Relaxed structures from a DFT study of Si substituting for Rh at the Σ3 (112)[1-10] symmetric tilt grain boundary in CsCl-type RhAl

They can include metastable forms and reference structures, such as a clean host or a free molecule. Learned potentials proposed many of the starting structures, and made any amorphous part.

A slab (Al96Rh95Si), relaxed in r2SCAN with the first 24 atoms held:
192
Lattice="8.4246 5.159 0 -8.4246 5.159 0 0 0 41.01" pbc="T T F"
Rh -4.213 4.344 18.525
Rh 0 4.344 18.525
Rh 4.213 4.344 18.525
Rh 0 9.503 18.525
Al 0 1.785 18.557
Al -4.212 6.944 18.557
Al 0 6.944 18.557
Al 4.212 6.944 18.557
Rh -2.107 2.648 19.896
Rh 2.106 2.648 19.896
Al -6.319 5.22 19.896
Al -2.106 5.22 19.896
Al 2.106 5.22 19.896
Al 6.318 5.22 19.896
Rh -2.106 7.807 19.896
Rh 2.106 7.807 19.896
Al 0 1.784 21.236
Al -4.212 6.943 21.236
Al 0 6.943 21.236
Al 4.212 6.943 21.236
Rh -4.213 4.344 21.27
Rh 0 4.344 21.27
Rh 4.213 4.344 21.27
Rh 0 9.503 21.27
Al -4.217 3.415 6.512
Al -0.004 3.415 6.512
Al 4.208 3.415 6.512
Al -0.004 8.573 6.512
Rh -0.005 0.825 6.586
Rh -4.217 5.984 6.587
Rh -0.005 5.984 6.586
Rh 4.208 5.984 6.587
Al -2.111 1.667 7.526
Al 2.101 1.667 7.526
Al -2.111 6.825 7.526
Al 2.101 6.826 7.526
Rh -6.323 4.223 7.651
Rh -2.111 4.223 7.651
Rh 2.102 4.223 7.651
Rh 6.314 4.222 7.651
Rh -0.006 2.561 8.915
Al -4.218 5.146 8.857
Al -0.006 5.146 8.857
Al 4.206 5.146 8.857
Rh -4.218 7.72 8.915
Rh -0.006 7.72 8.915
Rh 4.206 7.72 8.915
Al -0.006 10.305 8.857
Al -2.112 3.433 10.038
Al 2.1 3.433 10.038
Al -2.112 8.592 10.038
Al 2.1 8.592 10.038
Rh -6.324 6.016 10.101
Rh -2.112 6.016 10.101
Rh 2.1 6.016 10.101
Rh 6.312 6.016 10.101
Al -0.005 1.716 11.295
Rh -4.218 4.295 11.304
Rh -0.006 4.295 11.304
Rh 4.207 4.295 11.304
Al -4.218 6.875 11.295
Al -0.005 6.875 11.295
Al 4.207 6.875 11.295
Rh -0.006 9.454 11.304
Rh -2.111 2.594 12.522
Rh 2.101 2.594 12.522
Al -6.323 5.166 12.501
Al -2.111 5.166 12.501
Al 2.101 5.166 12.501
Al 6.314 5.166 12.501
Rh -2.111 7.753 12.522
Rh 2.101 7.753 12.522
Rh -0.004 0.869 13.721
Al -4.216 3.456 13.721
Al -0.004 3.456 13.721
Al 4.208 3.456 13.721
Rh -4.216 6.028 13.721
Rh -0.004 6.028 13.721
Rh 4.208 6.028 13.721
Al -0.004 8.615 13.721
Al -2.109 1.739 14.948
Al 2.103 1.739 14.948
Rh -6.321 4.325 14.945
Rh -2.109 4.325 14.945
Rh 2.103 4.325 14.945
Rh 6.316 4.325 14.945
Al -2.109 6.898 14.948
Al 2.103 6.898 14.948
Rh -4.214 2.604 16.123
Rh -0.002 2.603 16.123
Rh 4.21 2.603 16.123
Rh -0.002 7.762 16.123
Al -0.002 0.03 16.169
Al -4.214 5.189 16.169
Al -0.002 5.189 16.169
Al 4.21 5.189 16.169
Al -2.107 3.474 17.413
Al 2.105 3.474 17.414
Rh -6.32 6.067 17.387
Rh -2.107 6.067 17.387
Rh 2.105 6.067 17.387
Rh 6.317 6.067 17.387
Al -2.107 8.633 17.414
Al 2.105 8.633 17.413
Al -2.107 3.476 22.378
Al 2.105 3.475 22.377
Rh -6.32 6.069 22.407
Rh -2.107 6.069 22.406
Rh 2.104 6.068 22.406
Rh 6.317 6.069 22.407
Al -2.107 8.634 22.378
Al 2.105 8.634 22.378
Al -0.002 0.032 23.625
Al -4.215 5.192 23.624
Al -0.003 5.191 23.625
Al 4.209 5.193 23.624
Rh -4.215 2.609 23.671
Rh -0.002 2.606 23.672
Rh 4.21 2.608 23.67
Rh -0.002 7.765 23.673
Al -2.109 1.741 24.84
Al 2.103 1.741 24.841
Al -2.11 6.9 24.841
Al 2.102 6.9 24.84
Rh -6.322 4.325 24.853
Rh -2.109 4.325 24.853
Rh 2.102 4.325 24.852
Rh 6.316 4.325 24.852
Rh -0.003 0.875 26.074
Al -4.217 3.463 26.077
Al -0.005 3.461 26.076
Al 4.208 3.464 26.071
Rh -4.217 6.037 26.067
Rh -0.006 6.035 26.074
Rh 4.207 6.042 26.066
Al -0.004 8.62 26.075
Rh -2.107 2.589 27.282
Rh 2.1 2.592 27.282
Al -6.321 5.171 27.287
Al -2.116 5.171 27.286
Al 2.1 5.174 27.281
Al 6.313 5.175 27.28
Rh 2.095 7.748 27.282
Rh -2.112 7.751 27.282
Al 0.001 1.723 28.512
Rh -4.219 4.31 28.486
Rh -0.007 4.313 28.494
Rh 4.206 4.328 28.476
Al -4.219 6.884 28.498
Al -0.014 6.882 28.512
Al 4.205 6.893 28.508
Rh -0.007 9.472 28.496
Al -2.109 3.435 29.713
Al 2.102 3.437 29.712
Rh -6.311 6.011 29.71
Rh -2.129 6.011 29.709
Rh 2.096 6.013 29.712
Rh 6.313 6.013 29.713
Al -2.118 8.596 29.713
Al 2.093 8.594 29.714
Rh -4.222 2.603 30.904
Rh 0.012 2.564 30.903
Rh 4.203 2.586 30.887
Rh -0.029 7.724 30.903
Al -4.22 5.183 31.034
Al -0.014 5.15 30.969
Al 4.203 5.168 30.952
Al -0.004 10.309 30.969
Al -2.107 1.711 32.145
Rh -6.327 4.291 32.09
Rh -2.117 4.289 32.088
Rh 2.079 4.253 32.123
Rh 6.326 4.253 32.124
Al 2.086 6.87 32.145
Al 2.152 1.678 32.169
Al -2.171 6.835 32.168
Al 4.202 3.45 33.334
Rh 4.201 5.969 33.318
Rh -0.01 0.796 33.354
Al -4.222 3.402 33.424
Rh -0.012 5.957 33.353
Al -0.024 3.381 33.467
Al 0.003 8.539 33.469
Rh -2.14 2.586 34.415
Rh 2.12 7.748 34.414
Rh 2.17 2.477 34.497
Al -6.353 5.12 34.493
Al -2.094 5.119 34.488
Al 2.138 5.16 34.512
Al 6.262 5.157 34.514
Rh -2.194 7.635 34.497
Si -4.224 7.192 35.399

A slab (Al96Rh95Si), relaxed in r2SCAN with the first 24 atoms held:
192
Lattice="8.4246 5.159 0 -8.4246 5.159 0 0 0 41.01" pbc="T T F"
Rh -4.213 4.344 18.525
Rh 0 4.344 18.525
Rh 4.213 4.344 18.525
Rh 0 9.503 18.525
Al 0 1.785 18.557
Al -4.212 6.944 18.557
Al 0 6.944 18.557
Al 4.212 6.944 18.557
Rh -2.107 2.648 19.896
Rh 2.106 2.648 19.896
Al -6.319 5.22 19.896
Al -2.106 5.22 19.896
Al 2.106 5.22 19.896
Al 6.318 5.22 19.896
Rh -2.106 7.807 19.896
Rh 2.106 7.807 19.896
Al 0 1.784 21.236
Al -4.212 6.943 21.236
Al 0 6.943 21.236
Al 4.212 6.943 21.236
Rh -4.213 4.344 21.27
Rh 0 4.344 21.27
Rh 4.213 4.344 21.27
Rh 0 9.503 21.27
Al 4.201 3.196 6.49
Al -4.224 3.386 6.459
Al 0.017 3.456 6.509
Si 4.204 5.819 6.495
Al -0.044 8.615 6.51
Rh 0.006 0.854 6.586
Rh -4.225 5.917 6.577
Rh -0.027 6.011 6.587
Al 2.109 1.662 7.503
Al -2.131 6.823 7.5
Al -2.036 1.726 7.579
Rh -6.319 4.195 7.638
Rh -2.131 4.197 7.639
Rh 2.244 4.345 7.592
Rh 6.158 4.348 7.592
Al 2.015 6.881 7.582
Al -0.003 0.007 8.846
Al -0.017 5.166 8.845
Rh 0.05 2.605 8.896
Al -4.223 5.119 8.856
Rh 4.202 7.627 8.86
Rh -4.221 7.712 8.907
Rh -0.072 7.764 8.898
Al 4.201 5.113 8.988
Al -2.111 3.447 10.028
Al 2.113 3.452 10.035
Al -2.132 8.611 10.036
Al 2.093 8.607 10.028
Rh -6.321 6.029 10.085
Rh -2.121 6.028 10.084
Rh 2.078 6.034 10.097
Rh 6.328 6.034 10.096
Al 0.007 1.732 11.293
Rh -4.22 4.291 11.287
Rh -0.003 4.308 11.291
Rh 4.205 4.296 11.333
Al -4.22 6.87 11.299
Al -0.022 6.891 11.294
Al 4.205 6.886 11.301
Rh -0.013 9.468 11.291
Rh -2.109 2.602 12.508
Rh 2.103 2.6 12.519
Al -6.325 5.174 12.494
Al -2.112 5.174 12.494
Al 2.091 5.176 12.511
Al 6.32 5.176 12.51
Rh -2.116 7.76 12.52
Rh 2.097 7.761 12.508
Rh -0.003 0.876 13.717
Al -4.217 3.461 13.719
Al -0.004 3.464 13.718
Al 4.207 3.457 13.74
Rh -4.218 6.032 13.721
Rh -0.007 6.035 13.718
Rh 4.207 6.036 13.72
Al -0.006 8.622 13.718
Al -2.109 1.745 14.947
Al 2.102 1.743 14.949
Rh -6.322 4.328 14.938
Rh -2.111 4.328 14.939
Rh 2.102 4.33 14.945
Rh 6.315 4.33 14.945
Al -2.11 6.902 14.949
Al 2.101 6.904 14.947
Rh -4.215 2.606 16.121
Rh -0.003 2.607 16.121
Rh 4.21 2.606 16.127
Rh -0.003 7.766 16.121
Al -0.002 0.034 16.169
Al -4.215 5.191 16.169
Al -0.004 5.193 16.169
Al 4.21 5.193 16.171
Al -2.107 3.476 17.413
Al 2.104 3.476 17.415
Rh -6.32 6.069 17.386
Rh -2.108 6.069 17.386
Rh 2.104 6.069 17.387
Rh 6.317 6.069 17.387
Al -2.106 8.635 17.415
Al 2.105 8.635 17.412
Al -2.107 3.476 22.377
Al 2.106 3.476 22.376
Rh -6.32 6.069 22.406
Rh -2.107 6.069 22.406
Rh 2.105 6.069 22.406
Rh 6.317 6.069 22.407
Al -2.107 8.635 22.377
Al 2.105 8.635 22.377
Al -0.002 0.034 23.624
Al -4.214 5.193 23.624
Al -0.002 5.193 23.624
Al 4.21 5.193 23.624
Rh -4.214 2.608 23.671
Rh -0.002 2.608 23.671
Rh 4.21 2.608 23.671
Rh -0.002 7.767 23.671
Al -2.109 1.743 24.84
Al 2.103 1.743 24.84
Al -2.109 6.902 24.84
Al 2.103 6.902 24.84
Rh -6.321 4.327 24.85
Rh -2.109 4.327 24.85
Rh 2.103 4.327 24.85
Rh 6.316 4.327 24.851
Rh -0.004 0.88 26.07
Al -4.216 3.465 26.074
Al -0.004 3.465 26.074
Al 4.209 3.465 26.074
Rh -4.216 6.039 26.07
Rh -0.004 6.039 26.07
Rh 4.208 6.039 26.07
Al -0.004 8.624 26.074
Rh -2.111 2.596 27.279
Rh 2.102 2.596 27.279
Al -6.323 5.176 27.28
Al -2.111 5.176 27.28
Al 2.101 5.176 27.28
Al 6.314 5.176 27.28
Rh -2.111 7.755 27.279
Rh 2.102 7.755 27.279
Al -0.005 1.731 28.508
Rh -4.218 4.318 28.488
Rh -0.006 4.319 28.488
Rh 4.206 4.319 28.488
Al -4.218 6.89 28.508
Al -0.005 6.89 28.508
Al 4.207 6.89 28.508
Rh -0.006 9.477 28.488
Al -2.112 3.441 29.712
Al 2.1 3.441 29.712
Rh -6.325 6.02 29.7
Rh -2.113 6.02 29.7
Rh 2.1 6.02 29.7
Rh 6.312 6.02 29.7
Al -2.112 8.6 29.712
Al 2.1 8.6 29.712
Rh -4.219 2.584 30.904
Rh -0.007 2.584 30.904
Rh 4.205 2.584 30.904
Rh -0.007 7.743 30.904
Al -4.219 5.161 30.97
Al -0.007 5.16 30.97
Al 4.206 5.161 30.97
Al 8.418 5.161 30.97
Al -2.113 1.715 32.148
Al 2.099 1.715 32.148
Rh -6.325 4.289 32.09
Rh -2.113 4.288 32.09
Rh 2.099 4.288 32.09
Rh 6.311 4.288 32.09
Al -2.113 6.873 32.148
Al 2.099 6.873 32.148
Rh -0.005 0.793 33.355
Rh -4.217 5.952 33.355
Rh -0.005 5.952 33.355
Rh 4.207 5.952 33.355
Al -4.218 3.396 33.48
Al -0.006 3.396 33.48
Al 4.206 3.396 33.48
Al -0.006 8.555 33.48
Rh -2.111 2.555 34.417
Rh 2.101 2.555 34.417
Rh -2.111 7.714 34.417
Rh 2.101 7.714 34.417
Al -6.323 5.144 34.492
Al -2.111 5.144 34.492
Al 2.101 5.144 34.492
Al 6.314 5.144 34.492
